Relaxed structures from a DFT study of Ag at the Σ11 (113)[1-10] symmetric tilt grain boundary in fcc Cu

They can include metastable forms and reference structures, such as a clean host or a free molecule. Learned potentials proposed many of the starting structures, and made any amorphous part.

A slab (Cu176), relaxed in r2SCAN with the first 24 atoms held:
176
Lattice="5.0567 -8.3857 0 5.0567 8.3857 0 0 0 35.59" pbc="T T F"
Cu 3.157 -3.975 16.061
Cu 5.686 -3.975 16.061
Cu 1.893 0.218 16.061
Cu 4.422 0.218 16.061
Cu 6.95 0.218 16.061
Cu 9.479 0.218 16.061
Cu 3.157 4.411 16.061
Cu 5.686 4.411 16.061
Cu 5.686 -6.247 17.254
Cu 1.893 -2.054 17.254
Cu 4.422 -2.054 17.254
Cu 6.95 -2.054 17.254
Cu 3.158 2.139 17.254
Cu 5.686 2.139 17.254
Cu 8.214 2.139 17.254
Cu 4.422 6.332 17.254
Cu 3.157 -3.977 18.452
Cu 5.686 -3.977 18.452
Cu 1.893 0.216 18.452
Cu 4.422 0.216 18.452
Cu 6.95 0.216 18.452
Cu 9.479 0.216 18.452
Cu 3.157 4.409 18.452
Cu 5.686 4.409 18.452
Cu 4.448 -4.37 6.507
Cu 6.976 -4.37 6.507
Cu 0.656 -0.178 6.507
Cu 3.184 -0.178 6.507
Cu 5.712 -0.177 6.507
Cu 8.241 -0.177 6.507
Cu 4.448 4.015 6.507
Cu 6.976 4.015 6.507
Cu 4.448 -6.657 7.431
Cu 3.184 -2.465 7.431
Cu 5.712 -2.465 7.431
Cu 8.241 -2.465 7.431
Cu 1.92 1.728 7.431
Cu 4.448 1.728 7.431
Cu 6.977 1.728 7.431
Cu 5.712 5.921 7.431
Cu 3.182 -4.776 8.56
Cu 5.71 -4.776 8.56
Cu 1.918 -0.584 8.56
Cu 4.446 -0.584 8.56
Cu 6.974 -0.584 8.559
Cu 9.503 -0.584 8.56
Cu 3.182 3.609 8.559
Cu 5.71 3.609 8.559
Cu 5.707 -7.044 9.624
Cu 1.915 -2.852 9.624
Cu 4.443 -2.851 9.624
Cu 6.972 -2.851 9.624
Cu 3.179 1.341 9.624
Cu 5.707 1.341 9.624
Cu 8.236 1.341 9.624
Cu 4.443 5.534 9.624
Cu 4.439 -5.135 10.71
Cu 6.968 -5.135 10.709
Cu 0.647 -0.942 10.709
Cu 3.175 -0.942 10.71
Cu 5.704 -0.942 10.71
Cu 8.232 -0.942 10.709
Cu 4.439 3.251 10.709
Cu 6.968 3.251 10.71
Cu 3.17 -3.225 11.782
Cu 5.699 -3.225 11.782
Cu 1.906 0.968 11.782
Cu 4.434 0.968 11.782
Cu 6.963 0.968 11.782
Cu 9.491 0.968 11.782
Cu 3.17 5.161 11.782
Cu 5.699 5.161 11.782
Cu 5.695 -5.515 12.87
Cu 1.902 -1.322 12.87
Cu 4.431 -1.322 12.871
Cu 6.959 -1.322 12.871
Cu 3.166 2.87 12.87
Cu 5.695 2.871 12.87
Cu 8.223 2.87 12.871
Cu 4.431 7.063 12.871
Cu 4.427 -3.605 13.928
Cu 6.955 -3.605 13.928
Cu 0.634 0.588 13.928
Cu 3.163 0.588 13.928
Cu 5.691 0.588 13.928
Cu 8.22 0.588 13.928
Cu 4.427 4.781 13.928
Cu 6.955 4.781 13.928
Cu 4.425 -5.893 15.046
Cu 3.161 -1.7 15.046
Cu 5.689 -1.7 15.046
Cu 8.218 -1.7 15.046
Cu 1.897 2.493 15.046
Cu 4.425 2.493 15.046
Cu 6.954 2.493 15.046
Cu 5.689 6.686 15.046
Cu 4.425 -5.895 19.461
Cu 3.161 -1.702 19.461
Cu 5.689 -1.702 19.461
Cu 8.217 -1.702 19.461
Cu 1.897 2.491 19.461
Cu 4.425 2.491 19.461
Cu 6.953 2.491 19.461
Cu 5.689 6.684 19.461
Cu 4.429 -3.606 20.587
Cu 6.957 -3.606 20.587
Cu 0.636 0.587 20.587
Cu 3.164 0.587 20.587
Cu 5.693 0.587 20.587
Cu 8.221 0.587 20.587
Cu 4.429 4.78 20.587
Cu 6.957 4.78 20.587
Cu 5.695 -5.517 21.634
Cu 1.903 -1.325 21.634
Cu 4.431 -1.325 21.634
Cu 6.96 -1.325 21.634
Cu 3.167 2.868 21.634
Cu 5.696 2.868 21.634
Cu 8.224 2.868 21.634
Cu 4.431 7.061 21.634
Cu 3.17 -3.227 22.734
Cu 5.699 -3.227 22.734
Cu 1.906 0.966 22.734
Cu 4.434 0.966 22.734
Cu 6.963 0.966 22.734
Cu 9.491 0.966 22.734
Cu 3.17 5.159 22.734
Cu 5.699 5.159 22.734
Cu 4.439 -5.135 23.798
Cu 6.967 -5.135 23.798
Cu 0.646 -0.942 23.798
Cu 3.174 -0.942 23.798
Cu 5.703 -0.942 23.798
Cu 8.231 -0.942 23.798
Cu 4.439 3.251 23.798
Cu 6.967 3.251 23.798
Cu 5.707 -7.043 24.887
Cu 1.915 -2.85 24.887
Cu 4.443 -2.85 24.887
Cu 6.971 -2.85 24.887
Cu 3.179 1.343 24.887
Cu 5.707 1.343 24.887
Cu 8.236 1.343 24.887
Cu 4.443 5.536 24.887
Cu 3.183 -4.762 25.963
Cu 5.711 -4.762 25.963
Cu 1.919 -0.569 25.963
Cu 4.447 -0.569 25.963
Cu 6.975 -0.569 25.963
Cu 9.504 -0.569 25.963
Cu 3.183 3.624 25.963
Cu 5.711 3.624 25.962
Cu 4.449 -6.686 27.034
Cu 3.186 -2.494 27.034
Cu 5.714 -2.493 27.034
Cu 8.242 -2.493 27.034
Cu 1.921 1.699 27.034
Cu 4.45 1.699 27.034
Cu 6.978 1.699 27.034
Cu 5.714 5.892 27.034
Cu 4.452 -4.375 28.157
Cu 6.98 -4.375 28.157
Cu 0.659 -0.182 28.157
Cu 3.188 -0.182 28.158
Cu 5.716 -0.182 28.158
Cu 8.245 -0.182 28.158
Cu 4.452 4.011 28.158
Cu 6.98 4.011 28.158
Cu 5.716 -6.28 29.085
Cu 1.923 -2.087 29.085
Cu 4.452 -2.087 29.085
Cu 6.98 -2.087 29.085
Cu 3.188 2.106 29.085
Cu 5.716 2.106 29.085
Cu 8.244 2.106 29.085
Cu 4.452 6.298 29.085
